Relaxed point defects in NaMg4Al5BeZn5Li4Te20 (I-4)

Each is one defect in a periodic cell, named by the atoms that it adds and removes. Nearby atoms may have rearranged, and its site needn't be the most stable one. Unless it was free, the lattice is the bulk crystal's, which may come from another functional.

One Te vacancy (Al10Be2Li8Mg8Na2Te39Zn10, charge +2), relaxed in r2SCAN:
79
Lattice="0 0 12.1337 14.1511 0 0 0 14.1511 0" pbc="T T T"
Al 7.048 7.093 0.041
Al 1.371 9.862 0.026
Al 12.803 4.34 0.066
Mg 2.844 5.573 0.079
Mg 11.331 8.686 0.201
Te 2.382 0.738 1.549
Te 6.343 2.085 1.526
Te 10.738 3.587 1.514
Te 3.416 10.581 1.521
Te 7.793 12.004 1.49
Te 11.77 13.407 1.506
Te 5.084 6.306 1.597
Te 9.044 7.829 1.596
Te 0.582 5.08 1.693
Te 13.632 9.123 1.705
Zn 11.288 1.397 2.859
Zn 2.875 12.756 2.932
Zn 7.017 14.068 2.945
Li 1.406 2.777 3.015
Li 9.892 5.653 3.044
Be 0.021 7.113 3.018
Li 12.764 11.371 3.034
Zn 5.627 4.178 3.068
Li 4.244 8.493 3.068
Zn 8.468 9.944 3.115
Te 9.196 0.571 4.443
Te 12.142 6.555 4.359
Te 1.996 7.649 4.424
Te 13.33 1.92 4.505
Te 7.818 4.581 4.505
Te 6.331 9.481 4.494
Te 10.661 10.457 4.541
Te 0.787 12.185 4.499
Te 4.962 13.429 4.524
Te 3.488 3.679 4.577
Mg 13.301 4.42 5.577
Al 7.879 2.378 5.675
Na 7.025 7.037 5.972
Mg 1.512 9.929 5.985
Mg 4.131 1.457 6.128
Al 2.824 5.765 6.07
Al 11.444 8.452 6.067
Al 5.703 11.389 6.087
Al 0.009 14.115 6.089
Mg 9.897 12.557 6.178
Te 9.44 7.729 7.531
Te 13.443 9.201 7.614
Te 3.666 10.654 7.588
Te 12.158 13.348 7.616
Te 1.94 0.757 7.677
Te 6.447 1.946 7.74
Te 0.808 5.016 7.667
Te 4.733 6.377 7.652
Te 7.629 12.124 7.735
Li 5.682 4.296 9.049
Zn 4.209 8.502 9.042
Li 8.478 9.844 9.038
Zn 0.061 7.156 9.106
Li 2.815 12.728 9.132
Be 7.044 14.075 9.104
Zn 1.437 2.864 9.208
Zn 12.749 11.274 9.212
Li 11.402 1.155 9.303
Zn 9.908 6.264 9.528
Te 9.017 0.588 10.456
Te 13.363 2.499 10.5
Te 5.066 13.559 10.48
Te 3.605 3.409 10.619
Te 7.856 5.11 10.594
Te 2.135 7.812 10.627
Te 6.326 9.039 10.567
Te 10.556 10.733 10.608
Te 0.73 11.778 10.577
Te 12.167 6.481 10.726
Mg 5.563 11.286 12.044
Na 0 0.076 12.065
Al 4.308 1.338 12.103
Mg 8.567 2.83 12.082
Al 9.812 12.795 12.084

One Te vacancy (Al10Be2Li8Mg8Na2Te39Zn10, charge -2), loosely relaxed in r2SCAN:
79
Lattice="0 0 12.1337 14.1511 0 0 0 14.1511 0" pbc="T T T"
Al 4.267 1.375 0.012
Al 1.36 9.81 0.044
Mg 2.881 5.554 0.145
Mg 11.336 8.601 0.109
Te 7.824 12.011 1.449
Te 6.341 2.091 1.531
Te 10.736 3.565 1.505
Te 3.398 10.593 1.543
Te 11.845 13.488 1.491
Te 2.299 0.773 1.582
Te 5.218 6.221 1.574
Te 9.073 7.816 1.557
Te 0.567 5.033 1.669
Te 13.605 9.049 1.714
Zn 11.217 1.376 3.009
Li 4.293 8.428 3.015
Li 12.74 11.373 2.968
Zn 2.821 12.787 2.973
Zn 7.057 14.086 2.963
Li 9.882 5.64 3.108
Be 14.133 7.007 3.088
Zn 8.481 9.938 3.07
Li 1.285 2.823 3.201
Zn 5.86 4.168 3.257
Te 9.105 0.59 4.443
Te 2.009 7.631 4.409
Te 12.15 6.445 4.488
Te 6.364 9.438 4.503
Te 10.659 10.487 4.511
Te 0.709 12.245 4.526
Te 4.946 13.418 4.512
Te 3.545 3.675 4.569
Te 13.148 2.127 4.734
Te 7.99 4.504 4.7
Al 11.371 8.436 6.031
Mg 1.473 9.929 5.965
Al 14.045 0.068 6.113
Al 2.755 5.705 6.082
Na 7.205 7.013 6.062
Al 5.722 11.384 6.066
Mg 9.891 12.647 6.105
Mg 4.262 1.499 6.184
Al 8.94 2.571 6.4
Mg 12.024 4.266 6.477
Te 1.928 0.802 7.638
Te 0.668 5.01 7.559
Te 4.727 6.321 7.62
Te 13.44 9.196 7.591
Te 3.668 10.623 7.561
Te 6.523 1.953 7.711
Te 9.545 7.821 7.695
Te 7.617 12.157 7.727
Te 12.089 13.443 7.693
Zn 10.648 5.414 8.423
Li 10.887 1.918 8.597
Zn 4.234 8.442 9.022
Be 7.01 0.024 9.11
Zn 1.303 2.949 9.144
Li 5.746 4.206 9.118
Zn 0.036 7.072 9.136
Li 8.488 9.902 9.072
Li 2.807 12.75 9.092
Zn 12.751 11.295 9.151
Te 9.052 0.616 10.424
Te 13.189 2.484 10.367
Te 8.047 5.1 10.405
Te 5.038 13.57 10.523
Te 3.512 3.401 10.616
Te 12.099 6.449 10.649
Te 2.155 7.784 10.637
Te 6.327 9.009 10.57
Te 10.594 10.769 10.63
Te 0.744 11.735 10.578
Na 0.003 0.144 11.902
Mg 8.545 2.895 12.015
Al 7.17 6.954 12.046
Mg 5.575 11.271 12.045
Al 12.766 4.356 12.117
Al 9.88 12.866 12.071

One Te vacancy (Al10Be2Li8Mg8Na2Te39Zn10, charge +1, atomic moments summing to 0.4 μB), relaxed in r2SCAN:
79
Lattice="0 0 12.1337 14.1511 0 0 0 14.1511 0" pbc="T T T"
Al 4.316 1.334 -0.001
Al 7.05 7.104 0.039
Al 1.373 9.866 0.026
Al 12.8 4.316 0.058
Mg 2.84 5.576 0.086
Mg 11.33 8.68 0.189
Te 10.749 3.553 1.508
Te 3.412 10.581 1.526
Te 7.801 11.992 1.499
Te 11.797 13.394 1.499
Te 2.369 0.72 1.56
Te 6.336 2.094 1.55
Te 5.077 6.329 1.578
Te 9.053 7.833 1.59
Te 0.578 5.069 1.693
Te 13.628 9.122 1.7
Zn 11.242 1.349 2.895
Li 1.449 2.779 3.041
Li 9.894 5.636 3.019
Be 0.021 7.112 3.017
Li 12.752 11.367 3.047
Zn 2.874 12.748 2.964
Zn 7.072 14.082 2.995
Zn 5.738 4.263 3.115
Li 4.252 8.497 3.067
Zn 8.467 9.943 3.116
Te 12.146 6.552 4.356
Te 1.996 7.658 4.424
Te 9.197 0.601 4.473
Te 13.343 1.913 4.49
Te 7.9 4.604 4.523
Te 6.341 9.462 4.509
Te 0.775 12.178 4.513
Te 4.966 13.399 4.524
Te 3.536 3.711 4.574
Te 10.653 10.459 4.56
Al 7.32 2.246 5.357
Mg 13.308 4.408 5.565
Na 7.023 6.997 5.953
Mg 1.514 9.93 5.995
Mg 4.332 1.512 6.14
Al 2.834 5.765 6.064
Al 11.437 8.446 6.067
Al 5.707 11.384 6.086
Al 0.032 14.134 6.098
Mg 9.882 12.608 6.156
Te 9.434 7.721 7.531
Te 2.01 0.788 7.621
Te 13.439 9.194 7.615
Te 3.665 10.658 7.595
Te 12.17 13.353 7.617
Te 0.811 5.018 7.655
Te 4.733 6.381 7.665
Te 7.624 12.14 7.736
Te 6.521 1.99 7.859
Zn 4.209 8.507 9.044
Li 8.475 9.856 9.013
Li 5.66 4.284 9.079
Zn 0.058 7.147 9.103
Li 2.821 12.762 9.119
Be 7.029 14.099 9.126
Zn 1.447 2.845 9.186
Zn 12.752 11.279 9.21
Li 11.347 1.182 9.259
Zn 9.897 6.258 9.529
Te 9.021 0.561 10.492
Te 13.344 2.501 10.45
Te 5.06 13.55 10.508
Te 3.58 3.404 10.649
Te 7.854 5.11 10.611
Te 2.127 7.813 10.627
Te 6.331 9.049 10.559
Te 10.561 10.722 10.596
Te 0.739 11.778 10.567
Te 12.163 6.47 10.723
Na -0.001 0.098 12.034
Mg 8.548 2.809 12.1
Mg 5.574 11.284 12.059
Al 9.825 12.773 12.101

One Te vacancy (Al10Be2Li8Mg8Na2Te39Zn10, charge -1, atomic moments summing to 0.4 μB), loosely relaxed in r2SCAN:
79
Lattice="0 0 12.1337 14.1511 0 0 0 14.1511 0" pbc="T T T"
Al 4.281 1.361 0.012
Al 1.354 9.815 0.044
Mg 2.871 5.556 0.115
Mg 11.334 8.557 0.05
Te 6.353 2.095 1.537
Te 10.745 3.571 1.504
Te 5.216 6.232 1.533
Te 9.08 7.824 1.544
Te 3.4 10.594 1.537
Te 7.84 12.054 1.498
Te 11.828 13.484 1.535
Te 2.318 0.765 1.583
Te 0.571 5.032 1.655
Te 13.58 9.029 1.683
Zn 11.258 1.412 3.016
Li 4.291 8.43 3.006
Li 12.743 11.347 2.972
Zn 2.832 12.783 2.974
Zn 7.074 14.127 3.021
Li 9.912 5.661 3.082
Be 14.14 7.007 3.064
Zn 8.492 9.945 3.076
Li 1.286 2.813 3.171
Zn 5.789 4.179 3.193
Te 1.999 7.641 4.396
Te 9.153 0.664 4.512
Te 12.163 6.44 4.486
Te 6.357 9.456 4.485
Te 10.659 10.483 4.535
Te 0.715 12.243 4.519
Te 4.958 13.43 4.527
Te 3.526 3.68 4.558
Te 7.924 4.611 4.633
Te 13.171 2.145 4.752
Al 11.392 8.425 6.031
Mg 1.475 9.937 5.968
Al 14.069 0.066 6.109
Al 2.731 5.716 6.059
Na 7.129 7.071 6.096
Al 5.729 11.387 6.07
Mg 9.91 12.646 6.13
Mg 4.262 1.511 6.164
Al 8.695 2.699 6.277
Mg 12.161 4.329 6.483
Te 1.955 0.793 7.632
Te 0.673 5.004 7.591
Te 4.68 6.314 7.632
Te 13.435 9.205 7.596
Te 3.674 10.63 7.559
Te 6.533 1.967 7.737
Te 9.564 7.708 7.664
Te 7.637 12.14 7.731
Te 12.106 13.458 7.693
Zn 10.394 5.259 8.491
Li 11.004 1.873 8.721
Zn 4.218 8.455 9.025
Li 8.514 9.837 9.048
Be 7.054 0 9.119
Li 5.715 4.225 9.125
Zn 0.022 7.089 9.136
Li 2.822 12.745 9.106
Zn 1.325 2.911 9.153
Zn 12.746 11.307 9.164
Te 9.076 0.613 10.432
Te 13.227 2.455 10.398
Te 8.043 5.068 10.387
Te 5.068 13.57 10.518
Te 3.522 3.385 10.619
Te 12.057 6.373 10.573
Te 2.138 7.79 10.632
Te 6.334 9.017 10.558
Te 10.589 10.765 10.626
Te 0.743 11.739 10.577
Na 14.145 0.109 11.951
Mg 8.559 2.877 12.028
Al 7.187 6.972 12.026
Al 12.776 4.348 12.112
Mg 5.598 11.279 12.066
Al 9.888 12.857 12.089

One Na vacancy (Al10Be2Li8Mg8NaTe40Zn10, charge -1), relaxed in r2SCAN:
79
Lattice="0 0 12.1337 14.1511 0 0 0 14.1511 0" pbc="T T T"
Al 12.825 4.22 -0.001
Al 7.075 7.074 -0.001
Al 9.929 12.823 -0.001
Mg 2.823 5.591 0.055
Mg 11.329 8.553 0.054
Te 2.173 0.624 1.343
Te 11.984 13.527 1.339
Te 6.299 2.078 1.529
Te 10.743 3.574 1.515
Te 3.407 10.574 1.513
Te 7.851 12.071 1.53
Te 5.098 6.292 1.566
Te 9.052 7.852 1.563
Te 13.581 9.067 1.65
Te 0.57 5.082 1.652
Zn 11.323 1.332 2.872
Li 1.415 2.728 2.913
Li 12.743 11.422 2.91
Zn 2.827 12.816 2.871
Zn 7.075 -0.001 3.032
Be 0.002 7.075 3.017
Zn 5.675 4.176 3.108
Li 9.908 5.672 3.052
Li 4.246 8.477 3.051
Zn 8.477 9.971 3.105
Te 12.171 6.512 4.425
Te 1.983 7.636 4.424
Te 9.209 0.702 4.495
Te 13.385 1.97 4.484
Te 3.483 3.646 4.536
Te 7.82 4.659 4.505
Te 6.334 9.486 4.506
Te 10.671 10.5 4.532
Te 0.767 12.179 4.486
Te 4.943 13.444 4.493
Mg 12.664 4.218 5.985
Mg 1.489 9.93 5.985
Al -0.001 -0.001 6.065
Mg 4.221 1.485 6.147
Al 8.463 2.722 6.078
Al 2.725 5.688 6.053
Na 7.079 7.072 6.063
Al 11.426 8.459 6.051
Al 5.69 11.424 6.077
Mg 9.932 12.66 6.145
Te 1.968 0.767 7.644
Te 10.503 3.478 7.597
Te 0.705 4.942 7.638
Te 4.665 6.333 7.624
Te 9.489 7.817 7.627
Te 13.446 9.207 7.636
Te 3.649 10.669 7.597
Te 12.181 13.38 7.646
Te 6.516 1.978 7.705
Te 7.637 12.167 7.705
Zn 9.973 5.672 9.025
Zn 4.179 8.476 9.024
Li 5.676 4.245 9.076
Zn 0 7.075 9.101
Li 8.479 9.905 9.08
Be 7.077 14.149 9.114
Li 11.426 1.407 9.22
Li 2.731 12.742 9.215
Zn 1.335 2.827 9.262
Zn 12.818 11.32 9.261
Te 9.069 0.567 10.479
Te 5.084 13.58 10.481
Te 3.578 3.408 10.616
Te 7.855 5.098 10.568
Te 12.072 6.297 10.601
Te 2.082 7.849 10.602
Te 6.296 9.051 10.566
Te 10.577 10.74 10.619
Te 13.529 2.165 10.792
Te 0.628 11.979 10.785
Al 4.224 1.326 12.132
Mg 8.557 2.82 12.076
Al 1.327 9.924 12.13
Mg 5.595 11.326 12.077

One Mg vacancy (Al10Be2Li8Mg7Na2Te40Zn10, charge -2), relaxed in r2SCAN:
79
Lattice="0 0 12.1337 14.1511 0 0 0 14.1511 0" pbc="T T T"
Al 12.802 4.321 0.021
Al 9.769 12.781 0.044
Mg 2.852 5.609 0.064
Mg 11.275 8.575 0.08
Al 1.4 9.859 0.086
Te 3.499 10.615 1.364
Te 7.684 12.016 1.421
Te 6.357 2.09 1.533
Te 10.757 3.563 1.52
Te 11.781 13.415 1.541
Te 2.436 0.753 1.564
Te 5.109 6.297 1.564
Te 9.024 7.85 1.56
Te 0.574 5.092 1.658
Te 13.553 9.059 1.651
Zn 2.899 12.659 2.835
Zn 11.281 1.368 2.969
Li 1.425 2.812 3.001
Li 9.887 5.692 3.031
Be 14.143 7.09 3.033
Li 4.245 8.573 2.97
Zn 8.429 10.057 3.017
Li 12.75 11.333 3.028
Zn 7.099 14.057 2.958
Zn 5.686 4.187 3.074
Te 12.153 6.506 4.42
Te 1.999 7.656 4.394
Te 9.171 0.707 4.518
Te 13.396 1.968 4.506
Te 7.813 4.694 4.497
Te 6.355 9.458 4.503
Te 10.629 10.478 4.54
Te 0.795 12.179 4.485
Te 4.97 13.407 4.498
Te 3.513 3.669 4.564
Mg 12.66 4.231 5.995
Al 2.766 5.733 6.04
Mg 1.523 9.929 5.994
Mg 4.246 1.451 6.122
Al 8.415 2.746 6.065
Na 7.078 7.083 6.095
Al 11.382 8.446 6.05
Al 5.727 11.395 6.075
Mg 9.896 12.642 6.145
Al 0.018 14.13 6.074
Te 10.473 3.498 7.566
Te 0.723 4.982 7.597
Te 4.673 6.344 7.642
Te 13.429 9.187 7.594
Te 3.69 10.634 7.584
Te 12.174 13.37 7.63
Te 1.99 0.749 7.652
Te 6.504 1.984 7.71
Te 9.473 7.831 7.664
Te 7.641 12.167 7.731
Zn 9.938 5.67 9.032
Li 11.326 1.394 9.127
Li 5.672 4.247 9.067
Zn 0.02 7.098 9.113
Zn 4.306 8.487 9.1
Be 7.026 0.003 9.152
Zn 1.421 2.88 9.17
Li 8.37 9.881 9.163
Zn 12.74 11.273 9.214
Li 2.927 12.737 9.21
Te 9.085 0.566 10.484
Te 13.423 2.393 10.567
Te 3.571 3.419 10.627
Te 7.853 5.074 10.571
Te 12.049 6.353 10.598
Te 2.096 7.815 10.603
Te 10.557 10.754 10.632
Te 0.737 11.738 10.561
Te 5.159 13.518 10.554
Te 6.245 9.134 10.7
Al 4.357 1.293 12.043
Mg 8.567 2.814 12.067
Al 7.05 7.118 12.063
Na 0.056 14.143 12.131

One Mg vacancy (Al10Be2Li8Mg7Na2Te40Zn10, charge -1, atomic moments summing to 0.6 μB), relaxed in r2SCAN:
79
Lattice="0 0 12.1337 14.1511 0 0 0 14.1511 0" pbc="T T T"
Al 12.803 4.319 0.02
Al 9.792 12.794 0.014
Na 0.041 14.148 0.02
Mg 2.845 5.593 0.069
Mg 11.289 8.575 0.075
Al 1.38 9.837 0.064
Te 3.513 10.596 1.341
Te 7.689 12.033 1.383
Te 6.367 2.101 1.534
Te 10.76 3.562 1.521
Te 2.435 0.764 1.574
Te 5.101 6.284 1.573
Te 9.033 7.846 1.56
Te 11.768 13.409 1.557
Te 0.571 5.095 1.661
Te 13.565 9.063 1.661
Zn 2.919 12.678 2.822
Zn 7.088 14.07 2.945
Zn 11.277 1.371 2.971
Li 1.409 2.828 3.015
Li 9.894 5.684 3.04
Be 14.142 7.088 3.042
Li 4.256 8.537 2.977
Zn 8.418 10.042 2.997
Li 12.748 11.33 3.032
Zn 5.677 4.185 3.093
Te 12.153 6.511 4.428
Te 2 7.666 4.397
Te 9.163 0.691 4.511
Te 13.394 1.958 4.511
Te 7.817 4.666 4.5
Te 6.344 9.483 4.483
Te 10.612 10.482 4.526
Te 0.814 12.167 4.463
Te 4.977 13.408 4.49
Te 3.512 3.68 4.577
Mg 12.658 4.229 5.991
Na 7.077 7.086 6.045
Mg 1.516 9.93 6.001
Mg 4.241 1.454 6.117
Al 8.414 2.723 6.076
Al 2.769 5.75 6.051
Al 11.365 8.453 6.05
Al 5.726 11.403 6.08
Mg 9.901 12.64 6.146
Al 0.036 14.12 6.063
Te 10.471 3.496 7.565
Te 0.725 4.981 7.595
Te 4.696 6.365 7.642
Te 13.423 9.189 7.594
Te 3.69 10.642 7.591
Te 12.193 13.358 7.619
Te 2 0.743 7.66
Te 6.492 1.969 7.724
Te 9.449 7.834 7.664
Te 7.643 12.163 7.738
Zn 9.94 5.673 9.025
Li 11.349 1.396 9.107
Li 5.674 4.252 9.06
Zn 14.149 7.086 9.102
Zn 4.252 8.492 9.104
Be 7.063 0 9.159
Zn 1.414 2.88 9.165
Li 8.375 9.901 9.183
Zn 12.75 11.273 9.205
Li 2.91 12.721 9.217
Te 9.106 0.584 10.472
Te 13.429 2.389 10.571
Te 3.575 3.417 10.613
Te 7.846 5.086 10.563
Te 12.044 6.35 10.597
Te 2.082 7.794 10.599
Te 10.571 10.756 10.627
Te 0.743 11.746 10.576
Te 5.172 13.53 10.585
Te 6.212 9.125 10.728
Al 4.35 1.338 12.069
Mg 8.576 2.83 12.064
Al 7.053 7.092 12.098

One Zn vacancy (Al10Be2Li8Mg8Na2Te40Zn9, charge -2), relaxed in r2SCAN:
79
Lattice="0 0 12.1337 14.1511 0 0 0 14.1511 0" pbc="T T T"
Na 0.001 0 0.014
Mg 2.797 5.671 0.016
Al 7.073 7.075 0.009
Mg 11.345 8.479 0.019
Te 6.35 2.098 1.519
Te 10.74 3.562 1.517
Te 3.405 10.589 1.518
Te 7.796 12.057 1.522
Te 2.403 0.744 1.577
Te 0.554 5.088 1.643
Te 5.086 6.297 1.559
Te 9.056 7.851 1.562
Te 13.589 9.063 1.642
Te 11.747 13.411 1.574
Zn 7.073 0.001 3.033
Zn 11.269 1.404 2.965
Li 1.398 2.849 3.005
Be 14.149 7.076 3.033
Li 12.753 11.305 3.003
Zn 2.877 12.749 2.966
Zn 5.67 4.198 3.099
Li 9.923 5.68 3.06
Li 4.227 8.47 3.061
Zn 8.473 9.953 3.099
Te 12.162 6.519 4.424
Te 1.984 7.633 4.424
Te 9.17 0.723 4.545
Te 13.374 1.986 4.499
Te 7.815 4.674 4.488
Te 6.333 9.472 4.495
Te 10.632 10.485 4.544
Te 0.774 12.169 4.503
Te 4.977 13.426 4.545
Te 3.514 3.667 4.551
Mg 12.746 4.273 6.045
Mg 1.401 9.878 6.046
Al 14.148 0.001 6.054
Mg 4.218 1.5 6.144
Al 8.45 2.775 6.105
Al 2.694 5.683 6.095
Na 7.075 7.071 6.062
Al 11.45 8.472 6.092
Al 5.697 11.375 6.107
Mg 9.93 12.649 6.143
Te 1.969 0.751 7.636
Te 10.487 3.542 7.58
Te 0.716 5.039 7.648
Te 4.684 6.348 7.612
Te 9.461 7.811 7.612
Te 13.426 9.112 7.645
Te 3.659 10.61 7.583
Te 12.176 13.399 7.637
Te 6.503 1.996 7.724
Te 7.645 12.155 7.724
Be 7.076 0 9.099
Li 11.346 1.442 9.115
Zn 1.34 2.937 9.08
Li 5.636 4.274 9.085
Zn 10.016 5.736 9.113
Zn 4.13 8.42 9.12
Li 8.513 9.882 9.088
Zn 12.805 11.213 9.08
Li 2.805 12.712 9.117
Te 9.07 0.572 10.474
Te 5.081 13.58 10.476
Te 13.42 2.386 10.591
Te 3.533 3.414 10.614
Te 7.829 5.105 10.561
Te 12.114 6.357 10.55
Te 2.031 7.8 10.554
Te 6.32 9.048 10.562
Te 10.615 10.739 10.619
Te 0.727 11.765 10.586
Al 4.301 1.378 12.092
Mg 8.575 2.858 12.054
Al 12.756 4.379 12.105
Al 1.388 9.775 12.107
Mg 5.572 11.293 12.057
Al 9.847 12.776 12.094

One Zn vacancy (Al10Be2Li8Mg8Na2Te40Zn9, charge -1, atomic moments summing to 0.6 μB), relaxed in r2SCAN:
79
Lattice="0 0 12.1337 14.1511 0 0 0 14.1511 0" pbc="T T T"
Mg 2.799 5.647 0.025
Al 7.07 7.073 0.009
Mg 11.33 8.479 0.024
Na -0.001 14.149 0.001
Te 6.355 2.104 1.533
Te 10.741 3.564 1.521
Te 3.401 10.57 1.511
Te 7.79 12.054 1.524
Te 2.404 0.733 1.575
Te 0.551 5.094 1.641
Te 5.085 6.298 1.559
Te 9.051 7.851 1.566
Te 13.58 9.062 1.644
Te 11.747 13.409 1.563
Zn 7.074 0.001 3.034
Zn 11.276 1.409 2.964
Li 1.383 2.848 2.994
Be 0.001 7.079 3.031
Li 12.755 11.313 3.001
Zn 2.874 12.736 2.965
Zn 5.667 4.207 3.104
Li 9.923 5.687 3.062
Li 4.229 8.46 3.064
Zn 8.474 9.956 3.095
Te 12.172 6.526 4.433
Te 1.985 7.639 4.422
Te 9.176 0.724 4.536
Te 13.376 1.989 4.506
Te 3.508 3.663 4.541
Te 7.824 4.678 4.493
Te 6.34 9.473 4.501
Te 10.635 10.495 4.54
Te 0.774 12.165 4.504
Te 4.973 13.426 4.537
Mg 1.397 9.879 6.046
Al 0 0.001 6.056
Mg 4.217 1.498 6.143
Al 8.45 2.77 6.104
Mg 12.733 4.277 6.051
Al 2.699 5.687 6.079
Na 7.085 7.075 6.073
Al 11.462 8.494 6.077
Al 5.692 11.382 6.105
Mg 9.924 12.657 6.142
Te 1.966 0.76 7.639
Te 10.491 3.54 7.588
Te 4.688 6.34 7.602
Te 9.498 7.823 7.637
Te 3.654 10.609 7.583
Te 12.176 13.396 7.633
Te 6.502 1.998 7.719
Te 0.732 5.04 7.652
Te 13.437 9.098 7.678
Te 7.639 12.162 7.721
Be 7.073 0.007 9.097
Li 11.345 1.435 9.117
Zn 1.347 2.936 9.101
Li 5.64 4.27 9.083
Zn 10.016 5.718 9.121
Zn 4.132 8.416 9.091
Li 8.485 9.895 9.089
Zn 12.78 11.224 9.08
Li 2.818 12.727 9.112
Te 9.068 0.574 10.471
Te 12.135 6.37 10.548
Te 2.034 7.777 10.543
Te 5.085 13.585 10.479
Te 13.417 2.392 10.592
Te 3.54 3.41 10.616
Te 7.835 5.105 10.563
Te 6.301 9.038 10.559
Te 10.611 10.736 10.618
Te 0.739 11.743 10.568
Al 4.31 1.379 12.098
Mg 8.573 2.854 12.059
Al 12.75 4.38 12.107
Al 1.369 9.76 12.111
Mg 5.57 11.295 12.052
Al 9.83 12.783 12.094

One Be vacancy (Al10BeLi8Mg8Na2Te40Zn10, charge -2), relaxed in r2SCAN:
79
Lattice="0 0 12.1337 14.1511 0 0 0 14.1511 0" pbc="T T T"
Na 0.001 0 0.011
Al 7.073 7.074 0.035
Mg 2.746 5.548 0.078
Mg 11.402 8.597 0.079
Te 6.344 2.102 1.533
Te 10.776 3.575 1.492
Te 3.37 10.575 1.491
Te 7.803 12.049 1.534
Te 2.397 0.733 1.593
Te 0.548 5.051 1.606
Te 5.066 6.301 1.551
Te 9.077 7.847 1.552
Te 13.6 9.095 1.606
Te 11.753 13.42 1.591
Zn 7.073 -0.001 3.033
Zn 11.288 1.432 2.957
Li 1.391 2.881 2.959
Li 12.759 11.269 2.956
Zn 2.859 12.717 2.956
Zn 5.64 4.214 3.107
Li 9.958 5.685 3.106
Li 4.193 8.466 3.106
Zn 8.506 9.937 3.106
Te 9.176 0.729 4.529
Te 13.377 2.004 4.512
Te 7.806 4.676 4.469
Te 12.13 6.525 4.458
Te 2.021 7.625 4.458
Te 6.343 9.472 4.473
Te 0.771 12.145 4.514
Te 4.97 13.419 4.53
Te 3.499 3.704 4.575
Te 10.649 10.447 4.571
Al 14.149 -0.001 6.03
Mg 12.627 4.328 5.985
Mg 1.523 9.823 5.988
Mg 4.227 1.514 6.105
Al 8.422 2.771 6.081
Al 2.821 5.823 6.071
Na 7.077 7.071 6.051
Al 11.328 8.328 6.068
Al 5.726 11.377 6.083
Mg 9.921 12.634 6.103
Te 1.977 0.78 7.595
Te 10.455 3.51 7.585
Te 0.754 4.987 7.6
Te 13.392 9.162 7.599
Te 3.691 10.643 7.588
Te 12.169 13.368 7.596
Te 6.494 1.982 7.713
Te 4.75 6.306 7.717
Te 9.4 7.846 7.717
Te 7.655 12.167 7.715
Be 7.076 0 9.099
Li 11.296 1.378 9.061
Zn 1.378 2.887 9.147
Li 5.699 4.22 9.134
Zn 9.962 5.696 9.052
Zn -0.001 7.075 9.1
Zn 4.186 8.455 9.053
Li 8.452 9.93 9.136
Zn 12.771 11.263 9.148
Li 2.855 12.775 9.065
Te 9.059 0.58 10.483
Te 13.379 2.324 10.482
Te 0.769 11.826 10.483
Te 5.092 13.57 10.486
Te 3.566 3.383 10.609
Te 7.855 5.095 10.604
Te 12.063 6.317 10.599
Te 2.087 7.828 10.601
Te 6.293 9.054 10.603
Te 10.584 10.768 10.613
Al 4.302 1.349 12.115
Mg 8.59 2.845 12.094
Al 12.897 4.251 12.13
Al 1.251 9.895 12.128
Mg 5.558 11.303 12.094
Al 9.847 12.802 12.116

One Be vacancy (Al10BeLi8Mg8Na2Te40Zn10, charge -1, atomic moments summing to 0.6 μB), relaxed in r2SCAN:
79
Lattice="0 0 12.1337 14.1511 0 0 0 14.1511 0" pbc="T T T"
Mg 2.81 5.57 0.032
Al 7.08 7.076 0.03
Na -0.001 14.134 0.012
Mg 11.363 8.611 0.062
Te 6.345 2.099 1.535
Te 10.788 3.586 1.509
Te 3.361 10.579 1.498
Te 7.795 12.05 1.538
Te 2.389 0.744 1.585
Te 0.587 5.099 1.575
Te 5.079 6.301 1.557
Te 9.08 7.848 1.561
Te 13.612 9.016 1.578
Te 11.753 13.406 1.594
Zn 7.073 0 3.034
Zn 11.291 1.42 2.96
Li 1.396 2.891 2.986
Li 12.753 11.242 2.955
Zn 2.856 12.735 2.958
Zn 5.662 4.21 3.106
Li 9.993 5.703 3.103
Li 4.173 8.457 3.071
Zn 8.485 9.94 3.105
Te 9.179 0.726 4.526
Te 13.381 2.003 4.507
Te 7.832 4.678 4.465
Te 12.231 6.565 4.494
Te 1.965 7.585 4.488
Te 6.32 9.465 4.467
Te 0.757 12.148 4.499
Te 4.967 13.419 4.525
Te 3.512 3.691 4.573
Te 10.642 10.449 4.563
Mg 12.646 4.299 6.007
Na 7.075 7.07 6.034
Mg 1.467 9.851 6
Al 14.143 14.149 6.036
Mg 4.231 1.499 6.118
Al 8.426 2.765 6.078
Al 2.801 5.754 6.102
Al 11.327 8.37 6.09
Al 5.719 11.38 6.074
Mg 9.914 12.639 6.109
Te 1.971 0.769 7.602
Te 10.46 3.516 7.584
Te 0.745 4.966 7.631
Te 13.382 9.177 7.623
Te 3.675 10.625 7.566
Te 12.163 13.383 7.605
Te 6.499 1.983 7.714
Te 4.747 6.317 7.69
Te 9.39 7.837 7.695
Te 7.644 12.163 7.712
Zn 9.941 5.692 9.043
Zn 4.204 8.464 9.04
Be 7.076 -0.001 9.101
Li 11.305 1.395 9.086
Li 5.698 4.221 9.117
Zn 14.148 7.077 9.1
Li 8.453 9.931 9.125
Li 2.853 12.762 9.066
Zn 1.382 2.863 9.165
Zn 12.759 11.288 9.159
Te 9.06 0.584 10.486
Te 13.394 2.348 10.537
Te 0.766 11.802 10.497
Te 5.088 13.566 10.482
Te 3.572 3.374 10.602
Te 7.849 5.093 10.601
Te 12.042 6.346 10.584
Te 2.103 7.823 10.571
Te 6.3 9.055 10.598
Te 10.577 10.78 10.61
Al 4.308 1.344 12.116
Mg 8.59 2.847 12.098
Al 12.856 4.311 12.123
Al 1.285 9.865 12.112
Mg 5.559 11.303 12.092
Al 9.836 12.809 12.122
